Relaxed structures from a DFT study of interstitial Ir in HfO2 (P21/c)

They can include metastable forms, forms that only their symmetry keeps from distorting, and reference structures, such as a clean host or a free molecule. Many lattices were held, and may come from another functional. Learned potentials proposed many of the starting structures, and made any amorphous part.

A supercell with the defect (48 Hf, 1 Ir and 96 O atoms, charge +3), relaxed in r2SCAN:
145
Lattice="-4.2489 10.3633 -5.2169 4.2489 10.3633 5.2169 11.0918 -5.1816 -5.2374" pbc="T T T"
Hf 7.496 5.445 -8.702
O 6.045 6.585 -7.849
O 6.607 3.851 -7.729
O 6.664 9.052 -7.718
O 8.482 0.891 -7.045
O 3.313 5.976 -6.995
O 8.428 6.062 -6.976
O 8.488 11.266 -7.012
Hf 5.022 4.961 -6.681
Hf 5.086 10.157 -6.746
Hf 7.307 2.386 -6.309
Hf 2.221 7.531 -6.317
Hf 7.275 7.613 -6.246
O 9.027 3.481 -6.065
O -1.126 8.613 -6.117
O 3.944 8.601 -6.066
O 9.024 -1.705 -6.047
O 3.893 3.423 -6.026
O 9.02 8.654 -6.028
O 10.78 -3.885 -5.281
O 5.743 1.26 -5.343
O 10.841 1.269 -5.344
O 0.617 6.423 -5.332
O 5.72 6.429 -5.291
O 10.842 6.46 -5.329
O 5.743 11.626 -5.342
O 10.86 11.692 -5.334
O 1.176 9.067 -5.179
Ir -1.692 10.364 -5.221
O 0.211 11.402 -5.237
O 6.214 3.923 -5.118
O 6.207 9.114 -5.101
O 2.793 12.084 -4.474
O 8.064 1.759 -4.435
O 2.932 6.887 -4.414
O 8.031 6.947 -4.374
O 8.004 12.125 -4.377
O -2.259 12.114 -4.323
Hf 4.649 2.796 -4.151
Hf 9.792 2.828 -4.155
Hf 9.735 -2.349 -4.144
Hf -0.393 7.904 -4.143
Hf 4.642 7.972 -4.126
Hf 9.773 8.008 -4.138
Hf 4.645 13.143 -4.142
Hf 9.681 13.111 -4.105
Hf -0.453 13.219 -4.08
Hf 6.934 0.221 -3.779
Hf 11.965 0.232 -3.694
Hf 1.772 5.375 -3.702
Hf 6.873 5.4 -3.699
Hf 12.003 5.408 -3.711
Hf 1.724 10.532 -3.677
Hf 6.843 10.555 -3.682
Hf 11.997 10.595 -3.717
Hf 6.87 15.751 -3.714
O 8.643 -0.793 -3.466
O 8.619 4.334 -3.45
O 3.474 4.29 -3.415
O -1.699 9.487 -3.385
O 3.453 9.488 -3.43
O 8.6 9.538 -3.449
O 3.469 14.643 -3.449
O 8.612 14.708 -3.426
O 5.349 1.331 -2.732
O 10.421 1.368 -2.717
O 0.199 6.508 -2.725
O 5.289 6.508 -2.706
O 10.428 6.521 -2.731
O 0.157 11.714 -2.688
O 5.257 11.683 -2.734
O 10.415 11.697 -2.726
O 5.292 16.857 -2.743
O 5.912 -1.403 -2.611
O 5.79 3.848 -2.518
O 0.665 3.855 -2.499
O 10.948 3.862 -2.51
O 0.637 9.024 -2.525
O 5.776 9.024 -2.512
O 10.916 9.038 -2.538
O 0.677 14.225 -2.506
O 5.784 14.176 -2.526
Hf 4.461 -0.263 -1.759
O 7.593 0.837 -1.817
O 2.564 0.878 -1.839
O 2.493 6.032 -1.8
O 7.606 6.007 -1.795
O 12.752 6.057 -1.814
O 2.476 11.22 -1.813
O 7.586 11.211 -1.794
O 2.525 16.419 -1.838
Hf 9.362 4.99 -1.562
Hf 4.208 4.95 -1.527
Hf -0.908 4.988 -1.522
Hf 4.202 10.137 -1.533
Hf 9.332 10.145 -1.545
Hf -0.884 10.184 -1.478
Hf -0.901 15.342 -1.507
Hf 4.24 15.313 -1.549
Hf 6.523 2.434 -1.138
Hf 11.56 2.402 -1.102
Hf 1.257 2.46 -1.08
Hf 1.329 7.548 -1.082
Hf 6.432 7.537 -1.106
Hf 11.563 7.573 -1.118
Hf 6.414 12.717 -1.089
Hf 1.326 12.75 -1.085
Hf 1.317 17.872 -1.143
O 8.2 3.421 -0.867
O 8.174 8.598 -0.869
O 3.009 3.443 -0.775
O 13.413 3.462 -0.77
O 3.04 8.628 -0.812
O 3.052 13.822 -0.82
O 4.867 6.397 -0.104
O 9.997 6.431 -0.143
O 4.857 11.597 -0.106
O 10.485 9.116 0.047
O 0.655 19.689 0.013
O 0.248 3.941 0.109
O 5.344 3.853 0.09
O 10.462 3.919 0.098
O 0.257 9.129 0.1
O 5.362 9.085 0.086
O 0.247 14.33 0.097
O 5.364 14.276 0.101
O 2.062 6.904 0.813
O 7.186 6.891 0.784
O 12.261 6.944 0.822
O 2.073 12.098 0.805
O 7.178 12.065 0.822
O 2.105 17.284 0.769
Hf 8.93 7.931 1.002
Hf 3.787 7.977 1.078
Hf 3.784 13.179 1.075
Hf 6.014 5.384 1.501
Hf 5.998 10.542 1.472
O 7.777 9.483 1.732
O 2.587 4.308 1.832
O 2.637 9.506 1.807
O 2.62 14.695 1.793
O 4.436 6.501 2.499
O 4.476 11.702 2.518
O 4.956 9.012 2.681
Hf 3.39 10.195 3.671
